Relaxed structures from a DFT study of a free-standing (-201) film of 6 cation layers cut from β (C2/m) Ga2O3; indexed on a 12.2 × 3.0 × 5.8 Å cell, 2×1 cell, with 2 NH3 taken up on each face per 45 Å² cell

They can include metastable forms, forms that only their symmetry keeps from distorting, and reference structures, such as a clean host or a free molecule. Many lattices were held, and may come from another functional. Learned potentials proposed many of the starting structures, and made any amorphous part.

A film (24 Ga, 12 H, 4 N and 36 O atoms), relaxed in r2SCAN+rVV10:
76
Lattice="6.0842 0 0 1.521 7.3714 0 0 0 32.1" pbc="T T F"
H 1.327 5.201 6.985
H 4.985 5.097 7.13
H 1.261 3.61 7.369
H 3.456 4.432 7.505
N 1.7 4.492 7.607
H 4.893 3.538 7.653
N 4.489 4.465 7.746
H 3.012 1.015 9.405
Ga 1.531 4.907 9.476
Ga 4.568 4.968 9.723
O 3.025 5.917 9.884
O 6.113 5.915 9.86
O 3.038 0.887 10.357
O 6.089 0.851 10.422
O 1.543 3.305 10.365
O 4.546 3.278 10.367
Ga 6.095 2.535 11.306
Ga 2.972 7.285 11.315
Ga 6.159 7.293 11.308
Ga 3.038 2.608 11.414
O 4.573 6.513 12.18
O 1.571 1.626 12.41
O 4.512 1.623 12.403
O 1.517 6.533 12.372
O 6.077 4.043 12.574
O 3.054 4.095 12.616
Ga 1.506 4.9 13.18
Ga 4.583 4.955 13.164
Ga 4.559 1.5 14.249
Ga 1.525 1.494 14.26
O 6.085 2.351 14.842
O 3.042 2.356 14.853
O 1.517 4.784 15.044
O 4.571 4.802 15.03
O 3.046 7.177 14.989
O 6.082 7.185 14.981
Ga 1.519 6.542 16.018
Ga 4.567 6.538 16.026
Ga 3.042 3.843 16.075
Ga 6.09 3.84 16.084
O 1.527 3.197 17.121
O 4.562 3.205 17.113
O 3.037 5.578 17.071
O 6.092 5.597 17.057
O 3.045 0.654 17.247
O 6.086 0.659 17.26
Ga 4.562 1.517 17.841
Ga 1.528 1.509 17.852
Ga 3.024 5.422 18.936
Ga 6.101 5.477 18.921
O 1.53 6.334 19.526
O 4.553 6.283 19.483
O 1.574 1.384 19.698
O 4.515 1.38 19.691
O 6.09 3.844 19.73
O 3.034 3.865 19.922
Ga 3.047 0.398 20.685
Ga 6.075 0.469 20.795
Ga 1.447 3.083 20.794
Ga 4.635 3.09 20.786
O 3.047 2.118 21.745
O 6.081 2.153 21.678
O 3.061 7.098 21.732
O 6.062 7.072 21.735
O 1.492 4.461 22.241
O 4.58 4.458 22.218
Ga 3.037 5.407 22.376
Ga 6.074 5.47 22.624
H 3.075 1.991 22.696
N 3.113 5.921 24.35
H 2.716 6.852 24.432
N 5.903 5.886 24.492
H 4.146 5.951 24.594
H 6.345 6.766 24.732
H 2.611 5.299 24.971
H 6.273 5.175 25.115
